Relaxed structures: Cmcm Y3Ge4(001) on Fd-3m TiW(110) [bcc (110)]

4 cells of Y3Ge4(001) on 3 of TiW(110), with [100] along [1-1-2]; the film is strained by +3.3% and −4.5% in the plane and +0.8% along its normal. The learned potential PET-MAD placed the film on the substrate, for up to three pairs of terminations. DFT then relaxed up to 6 Å on each side of the interface, with the rest of the substrate held and the rest of the film rigid, and the same atoms of each slab alone.

The interface (32 Ge, 36 Ti, 36 W and 24 Y atoms), relaxed in r2SCAN+rVV10:
128
Lattice="4.4839 6.3411 0 -8.9677 6.3411 0 0 0 40.32" pbc="T T F"
Ti -2.241 3.147 7.386
Ti -4.483 4.777 7.388
Ti 0.001 4.777 7.388
Ti -6.725 9.488 7.386
Ti -2.241 9.488 7.386
Ti -4.483 11.118 7.388
W 0 1.574 7.571
W -6.725 6.344 7.566
W -2.241 6.344 7.566
W 2.243 6.344 7.566
W -4.484 7.915 7.571
W 0 7.915 7.571
W -4.485 3.178 9.629
W -0.001 3.178 9.629
W -2.242 4.745 9.629
W 2.242 4.745 9.629
W -4.485 9.519 9.629
W -2.242 11.087 9.629
Ti -2.243 1.586 9.669
Ti -4.485 6.337 9.671
Ti -0.001 6.337 9.671
Ti -6.726 7.927 9.669
Ti -2.242 7.927 9.669
Ti -4.485 12.678 9.671
W 0 1.585 11.89
Ti -2.242 3.171 11.89
Ti 2.242 3.171 11.89
Ti -4.484 4.756 11.89
Ti 0 4.756 11.89
W -6.726 6.341 11.89
W -2.242 6.341 11.89
W 2.242 6.341 11.89
W -4.484 7.926 11.89
W 0 7.926 11.89
Ti -2.242 9.512 11.89
Ti -4.484 11.097 11.89
Ti -2.238 1.587 14.15
W -4.479 3.184 14.113
W -0.003 3.176 14.128
W -6.727 4.765 14.121
W -2.243 4.75 14.125
W 2.25 4.758 14.115
Ti 0.02 6.338 14.125
Ti -6.727 7.939 14.136
Ti -2.261 7.924 14.108
W -4.495 9.523 14.11
Ti -0.007 0.026 14.157
Ti -4.474 6.353 14.162
Ti -0.005 4.729 16.32
W -0.007 7.937 16.305
Ti -2.254 9.486 16.315
Ti -4.491 11.137 16.326
W 0.004 1.585 16.419
Ti -2.232 3.144 16.422
Ti 2.247 3.177 16.368
Ti -4.49 4.812 16.373
W -6.731 6.371 16.365
W -2.262 6.373 16.368
W 2.255 6.363 16.404
W -4.501 7.928 16.381
Ti -0.04 6.227 18.349
W -4.458 3.23 18.417
W -4.495 9.592 18.476
W -2.206 10.997 18.47
W 0.026 3.238 18.555
W 2.262 4.717 18.554
W -2.372 4.791 18.555
Ti -6.742 7.97 18.637
Ti -2.243 7.988 18.677
Ti -4.47 12.668 18.65
Ti -2.148 1.655 18.933
Ti -4.543 6.297 18.966
Ge 0.065 7.68 20.304
Ge -7.21 5.884 20.638
Ge 0.711 5.156 20.719
Ge -5.298 8.73 20.715
Ge -1.477 3.802 20.762
Ge -2.911 9.579 20.79
Y 0.935 2.146 21.583
Y -4.461 3.711 21.575
Y 3.476 5.13 21.611
Y -2.191 6.642 21.598
Ge -2.066 1.546 21.705
Ge -5.084 6.511 21.834
Y -6.975 5.318 23.74
Ge -0.426 0.715 23.788
Y -1.374 3.719 23.789
Ge 1.826 3.881 23.794
Ge -3.751 5.439 23.836
Y 0.825 6.848 23.753
Y -4.713 8.541 23.807
Ge -1.56 8.629 23.766
Ge -1.77 1.65 25.782
Ge 0.472 4.82 25.782
Ge -5.133 6.406 25.782
Ge -2.891 9.576 25.782
Y 1.227 1.898 25.948
Y -4.378 3.484 25.948
Y 3.469 5.069 25.948
Y -2.136 6.654 25.948
Ge -1.733 4.002 27.325
Ge -7.338 5.587 27.325
Ge 0.508 7.173 27.325
Ge -5.096 8.758 27.325
Y -1.363 1.36 28.723
Y 0.879 4.53 28.723
Y -4.726 6.115 28.723
Y -2.484 9.286 28.723
Ge -3.956 3.193 28.848
Ge -1.714 6.363 28.848
Ge -7.318 7.948 28.848
Ge -5.077 11.119 28.848
Ge 0.249 2.599 30.933
Ge -5.356 4.184 30.933
Y -2.201 4.328 30.906
Ge 2.491 5.769 30.933
Y -7.805 5.913 30.906
Ge -3.114 7.354 30.933
Y 0.041 7.499 30.906
Y -5.564 9.084 30.906
Y -1.364 1.36 32.993
Ge -4.046 3.251 32.98
Y 0.878 4.531 32.993
Y -4.726 6.116 32.993
Ge -1.804 6.422 32.98
Ge -7.409 8.007 32.98
Y -2.485 9.287 32.993
Ge -5.167 11.177 32.98

The strained slab of Cmcm Y3Ge4(001) alone (32 Ge and 24 Y atoms), relaxed in r2SCAN+rVV10:
56
Lattice="4.4839 6.3411 0 -8.9677 6.3411 0 0 0 25.6" pbc="T T F"
Ge -7.102 5.426 6.618
Ge -4.86 8.597 6.618
Ge -1.659 3.955 6.769
Ge 0.583 7.125 6.769
Ge -1.67 1.585 7.463
Ge 0.571 4.755 7.463
Y 1.279 1.877 7.708
Y -4.405 3.519 7.671
Y 3.521 5.047 7.708
Ge -5.128 6.408 7.736
Y -2.163 6.689 7.671
Ge -2.886 9.579 7.736
Ge -0.471 0.734 9.815
Ge 1.77 3.905 9.815
Ge -3.806 5.47 9.839
Ge -1.564 8.64 9.839
Y -1.375 3.754 9.863
Y -7.012 5.363 9.899
Y 0.867 6.925 9.863
Y -4.77 8.534 9.899
Ge -1.794 1.677 11.862
Ge 0.448 4.848 11.862
Ge -5.156 6.433 11.862
Ge -2.914 9.604 11.862
Y 1.204 1.926 12.028
Y -4.401 3.511 12.028
Y 3.445 5.096 12.028
Y -2.159 6.682 12.028
Ge -1.757 4.03 13.405
Ge -7.362 5.615 13.405
Ge 0.485 7.2 13.405
Ge -5.12 8.785 13.405
Y -1.386 1.387 14.803
Y 0.856 4.558 14.803
Y -4.749 6.143 14.803
Y -2.507 9.313 14.803
Ge -3.979 3.22 14.928
Ge -1.737 6.391 14.928
Ge -7.342 7.976 14.928
Ge -5.1 11.146 14.928
Ge 0.226 2.626 17.013
Ge -5.379 4.211 17.013
Y -2.224 4.356 16.986
Ge 2.468 5.796 17.013
Y -7.829 5.941 16.986
Ge -3.137 7.382 17.013
Y 0.018 7.526 16.986
Y -5.587 9.112 16.986
Y -1.387 1.388 19.073
Ge -4.07 3.279 19.06
Y 0.855 4.558 19.073
Y -4.75 6.144 19.073
Ge -1.828 6.449 19.06
Ge -7.432 8.034 19.06
Y -2.508 9.314 19.073
Ge -5.191 11.205 19.06

The interface (32 Ge, 36 Ti, 36 W and 24 Y atoms), relaxed in r2SCAN+rVV10:
128
Lattice="4.4839 6.3411 0 -8.9677 6.3411 0 0 0 40.32" pbc="T T F"
Ti -2.241 3.147 6.993
Ti -4.483 4.777 6.996
Ti 0.001 4.777 6.996
Ti -6.725 9.488 6.993
Ti -2.241 9.488 6.993
Ti -4.483 11.118 6.996
W 0 1.574 7.179
W -6.725 6.344 7.174
W -2.241 6.344 7.174
W 2.243 6.344 7.174
W -4.484 7.915 7.179
W 0 7.915 7.179
W -4.485 3.178 9.237
W -0.001 3.178 9.237
W -2.242 4.745 9.237
W 2.242 4.745 9.237
W -4.485 9.519 9.237
W -2.242 11.087 9.237
Ti -2.243 1.586 9.277
Ti -4.485 6.337 9.278
Ti -0.001 6.337 9.278
Ti -6.726 7.927 9.277
Ti -2.242 7.927 9.277
Ti -4.485 12.678 9.278
W 0 1.585 11.498
Ti -2.242 3.171 11.498
Ti 2.242 3.171 11.498
Ti -4.484 4.756 11.498
Ti 0 4.756 11.498
W -6.726 6.341 11.498
W -2.242 6.341 11.498
W 2.242 6.341 11.498
W -4.484 7.926 11.498
W 0 7.926 11.498
Ti -2.242 9.512 11.498
Ti -4.484 11.097 11.498
W -4.477 3.172 13.718
W -0.003 3.173 13.726
W -2.229 4.742 13.725
W -6.725 4.764 13.701
W 2.237 4.759 13.747
Ti -0.01 6.337 13.741
Ti -4.452 6.371 13.724
Ti -6.729 7.939 13.74
Ti -2.227 7.943 13.736
W -4.483 9.524 13.735
Ti -8.964 6.343 13.76
Ti 2.253 7.898 13.751
Ti -2.223 3.129 15.944
Ti -4.458 4.771 15.907
W -6.713 6.396 15.925
Ti -2.242 9.496 15.938
W -0.004 1.563 16.028
Ti 2.238 3.168 16.002
Ti -0.001 4.76 15.953
W -2.227 6.365 15.969
W 2.222 6.358 16.003
W -4.463 7.94 15.974
W 0.002 7.935 15.984
Ti -4.501 11.157 16.035
W -2.24 11.094 17.882
W -4.455 3.29 18.096
W -2.203 4.677 18.121
W 2.161 4.747 18.107
Ti -4.412 6.284 18.139
W 0.002 3.173 18.169
Ti -0.117 6.327 18.214
Ti -6.689 7.919 18.23
Ti 2.153 7.905 18.235
W -4.438 9.535 18.173
Ti -2.282 8.047 18.381
Ti 4.435 6.281 18.534
Ge -0.107 8.299 20.24
Ge -2.513 6.01 20.284
Ge 0.835 1.673 20.39
Ge -5.342 10.695 20.354
Y -2.297 10.615 20.688
Y -1.654 3.04 20.858
Y 1.055 5.639 20.874
Y -4.827 7.721 20.863
Y 4.23 6.096 22.687
Y -1.437 7.556 22.775
Y 1.886 2.887 22.928
Y -3.719 4.522 22.921
Ge -6.115 6.147 22.915
Ge 1.736 7.702 22.932
Ge -3.802 9.359 22.942
Ge -0.532 4.561 23.02
Ge -1.897 5.585 24.938
Ge -7.518 7.132 24.908
Ge 0.333 8.707 24.882
Ge -5.213 10.377 24.882
Y -1.132 2.615 25.1
Y 1.155 5.803 25.073
Y -4.48 7.41 25.07
Y -2.213 10.555 25.081
Ge 1.547 3.131 26.466
Ge -4.058 4.717 26.466
Ge 3.789 6.302 26.466
Ge -1.816 7.887 26.466
Y -1.421 5.248 27.855
Y -7.026 6.833 27.855
Y 0.821 8.419 27.855
Y -4.784 10.004 27.855
Ge -0.667 2.327 28.02
Ge 1.574 5.497 28.02
Ge -4.03 7.083 28.02
Ge -1.788 10.253 28.02
Y 1.147 3.426 29.999
Y -4.458 5.011 29.999
Y 3.388 6.596 29.999
Y -2.216 8.182 29.999
Ge -2.068 3.323 30.071
Ge 0.174 6.493 30.071
Ge -5.431 8.079 30.071
Ge -3.189 11.249 30.071
Ge -0.699 2.354 32.062
Ge 1.543 5.524 32.062
Ge -4.062 7.11 32.062
Ge -1.82 10.28 32.062
Y -1.496 5.294 32.25
Y -7.101 6.879 32.25
Y 0.746 8.464 32.25
Y -4.859 10.05 32.25
Ge 1.132 3.436 33.342
Ge -4.473 5.021 33.342
Ge 3.373 6.607 33.342
Ge -2.231 8.192 33.342

The strained slab of Cmcm Y3Ge4(001) alone (32 Ge and 24 Y atoms), relaxed in r2SCAN+rVV10:
56
Lattice="4.4839 6.3411 0 -8.9677 6.3411 0 0 0 25.6" pbc="T T F"
Y -1.1 2.649 6.524
Ge -1.789 5.513 6.539
Y 1.143 5.819 6.525
Ge -7.395 7.099 6.539
Y -4.463 7.405 6.524
Ge 0.452 8.684 6.539
Ge -5.154 10.27 6.539
Y -2.222 10.576 6.524
Y 1.953 2.866 8.615
Y -3.651 4.452 8.615
Ge -0.487 4.593 8.572
Y 4.195 6.037 8.615
Ge -6.092 6.179 8.572
Y -1.41 7.622 8.615
Ge 1.754 7.764 8.572
Ge -3.851 9.35 8.572
Ge -1.896 5.588 10.661
Ge -7.5 7.173 10.662
Ge 0.346 8.758 10.661
Ge -5.259 10.343 10.662
Y -1.134 2.671 10.813
Y 1.108 5.842 10.812
Y -4.496 7.427 10.813
Y -2.255 10.598 10.813
Ge 1.521 3.168 12.195
Ge -4.084 4.753 12.195
Ge 3.763 6.338 12.195
Ge -1.842 7.924 12.195
Y -1.447 5.285 13.583
Y -7.052 6.87 13.583
Y 0.795 8.455 13.583
Y -4.81 10.041 13.583
Ge -0.693 2.363 13.748
Ge 1.549 5.534 13.748
Ge -4.056 7.119 13.748
Ge -1.814 10.29 13.748
Y 1.121 3.462 15.727
Y -4.484 5.048 15.727
Y 3.363 6.633 15.727
Y -2.242 8.218 15.727
Ge -2.094 3.359 15.799
Ge 0.148 6.53 15.799
Ge -5.456 8.115 15.799
Ge -3.215 11.286 15.799
Ge -0.724 2.39 17.79
Ge 1.518 5.561 17.79
Ge -4.087 7.146 17.79
Ge -1.845 10.317 17.79
Y -1.521 5.33 17.978
Y -7.126 6.915 17.978
Y 0.72 8.501 17.978
Y -4.884 10.086 17.978
Ge 1.106 3.473 19.07
Ge -4.499 5.058 19.07
Ge 3.348 6.643 19.07
Ge -2.257 8.229 19.07

The interface (32 Ge, 36 Ti, 36 W and 24 Y atoms), relaxed in r2SCAN+rVV10:
128
Lattice="4.4839 6.3411 0 -8.9677 6.3411 0 0 0 40.32" pbc="T T F"
Ti -2.241 3.147 7.15
Ti -6.725 9.488 7.15
Ti -2.241 9.488 7.15
Ti -4.483 4.777 7.152
Ti 0.001 4.777 7.152
Ti -4.483 11.118 7.152
W 0 1.574 7.335
W -6.725 6.344 7.33
W -2.241 6.344 7.33
W 2.243 6.344 7.33
W -4.484 7.915 7.335
W 0 7.915 7.335
Ti -2.243 1.586 9.433
W -4.485 3.178 9.393
W -0.001 3.178 9.393
W -2.242 4.745 9.393
W 2.242 4.745 9.393
Ti -4.485 6.337 9.435
Ti -0.001 6.337 9.435
Ti -6.726 7.927 9.433
Ti -2.242 7.927 9.433
W -4.485 9.519 9.393
W -2.242 11.087 9.393
Ti -4.485 12.678 9.435
W 0 1.585 11.654
Ti -2.242 3.171 11.654
Ti 2.242 3.171 11.654
Ti -4.484 4.756 11.654
Ti 0 4.756 11.654
W -6.726 6.341 11.654
W -2.242 6.341 11.654
W 2.242 6.341 11.654
W -4.484 7.926 11.654
W 0 7.926 11.654
Ti -2.242 9.512 11.654
Ti -4.484 11.097 11.654
W -4.494 3.188 13.885
W 0.007 3.168 13.861
W 2.244 4.748 13.887
W -6.717 4.762 13.881
W -2.243 4.758 13.88
Ti -8.96 6.341 13.896
Ti -0.012 6.325 13.885
Ti -4.48 6.363 13.901
Ti -6.707 7.92 13.918
Ti -2.227 7.934 13.896
Ti 2.211 7.899 13.888
W -4.471 9.517 13.901
W -0.004 1.548 16.066
Ti -2.261 3.164 16.078
Ti -4.494 4.802 16.119
Ti 0.009 4.77 16.094
W -2.24 6.332 16.133
W 2.221 6.34 16.128
W -0.018 7.908 16.123
Ti -2.227 9.525 16.106
W -6.704 6.379 16.179
W -4.45 7.92 16.154
Ti -6.685 9.47 16.175
Ti -4.457 11.123 16.151
W 0.001 3.144 18.054
W -4.534 3.281 18.291
W -2.263 4.628 18.287
W 2.191 4.729 18.284
W -6.708 4.823 18.344
Ti -2.132 7.95 18.323
Ti 2.091 7.995 18.329
W -4.373 9.578 18.254
Ti -0.065 0.095 18.355
Ti -4.356 6.391 18.439
Ti 0.002 6.185 18.532
Ti -6.598 7.989 18.702
Ge -2.175 5.941 20.441
Ge -0.055 8.163 20.467
Ge -5.67 10.113 20.475
Ge -7.774 6.096 20.58
Y 0.335 3.395 20.913
Y 2.594 6.536 21.014
Y -3.242 8.531 21.032
Y -5 4.838 21.053
Ge -6.095 7.775 21.496
Ge 0.258 5.882 22.513
Ge -1.81 2.585 22.759
Ge -2.759 10.496 22.983
Y -5.747 10.118 23.59
Y -2.344 5.404 23.718
Y -8.022 6.975 23.658
Y -0.179 8.578 23.693
Ge 0.221 3.609 23.953
Ge -5.262 5.293 23.963
Ge 2.404 6.68 23.954
Ge -3.215 8.231 23.995
Y -1.632 2.497 25.977
Ge 1.535 2.611 25.978
Ge -4.069 4.197 25.978
Y 0.61 5.668 25.977
Ge 3.777 5.782 25.978
Y -4.995 7.253 25.977
Ge -1.828 7.367 25.978
Y -2.753 10.424 25.977
Ge 0.187 3.6 28.007
Ge -5.418 5.185 28.007
Ge 2.429 6.77 28.007
Ge -3.176 8.356 28.007
Y -2.421 5.434 28.173
Y -8.025 7.019 28.173
Y -0.179 8.604 28.173
Y -5.783 10.19 28.173
Ge -2.027 2.78 29.548
Ge 0.215 5.95 29.548
Ge -5.39 7.535 29.548
Ge -3.148 10.706 29.548
Y 0.558 3.328 30.947
Y -5.046 4.913 30.947
Y 2.8 6.498 30.947
Y -2.804 8.083 30.947
Ge -2.038 5.162 31.107
Ge -7.643 6.748 31.107
Ge 0.204 8.333 31.107
Ge -5.401 9.918 31.107
Y -2.506 3.116 33.112
Y -0.264 6.286 33.112
Y -5.868 7.872 33.112
Y -3.627 11.042 33.112
Ge 0.087 1.279 33.193
Ge 2.329 4.449 33.193
Ge -3.276 6.035 33.193
Ge -1.034 9.205 33.193

The strained slab of Cmcm Y3Ge4(001) alone (32 Ge and 24 Y atoms), relaxed in r2SCAN+rVV10:
56
Lattice="4.4839 6.3411 0 -8.9677 6.3411 0 0 0 25.92" pbc="T T F"
Ge -2.331 5.366 6.612
Ge -7.936 6.952 6.612
Ge -0.089 8.537 6.612
Ge -5.694 10.121 6.613
Y 0.395 3.438 7.24
Y -5.21 5.024 7.239
Y 2.637 6.608 7.239
Y -2.967 8.194 7.239
Ge -2.561 3.151 7.753
Ge -0.319 6.322 7.753
Ge -5.923 7.907 7.755
Ge -3.682 11.077 7.755
Y -2.386 5.407 9.817
Y -7.991 6.993 9.818
Y -0.144 8.578 9.817
Y -5.749 10.163 9.818
Ge 0.261 3.549 10.117
Ge -5.344 5.134 10.117
Ge 2.503 6.72 10.117
Ge -3.102 8.305 10.117
Y -1.589 2.48 12.045
Ge 1.577 2.594 12.046
Ge -4.027 4.179 12.046
Y 0.652 5.651 12.045
Ge 3.819 5.765 12.046
Y -4.952 7.236 12.045
Ge -1.785 7.35 12.046
Y -2.71 10.407 12.045
Ge 0.229 3.583 14.075
Ge -5.375 5.168 14.075
Ge 2.471 6.753 14.075
Ge -3.134 8.339 14.075
Y -2.378 5.417 14.241
Y -7.983 7.002 14.241
Y -0.137 8.587 14.241
Y -5.741 10.172 14.241
Ge -1.985 2.763 15.616
Ge 0.257 5.933 15.616
Ge -5.348 7.518 15.616
Ge -3.106 10.689 15.616
Y 0.601 3.31 17.015
Y -5.004 4.896 17.015
Y 2.842 6.481 17.015
Y -2.762 8.066 17.015
Ge -1.996 5.145 17.175
Ge -7.6 6.731 17.175
Ge 0.246 8.316 17.175
Ge -5.359 9.901 17.175
Y -2.463 3.099 19.18
Y -0.221 6.269 19.18
Y -5.826 7.854 19.18
Y -3.584 11.025 19.18
Ge 0.129 1.262 19.261
Ge 2.371 4.432 19.261
Ge -3.234 6.017 19.261
Ge -0.992 9.188 19.261
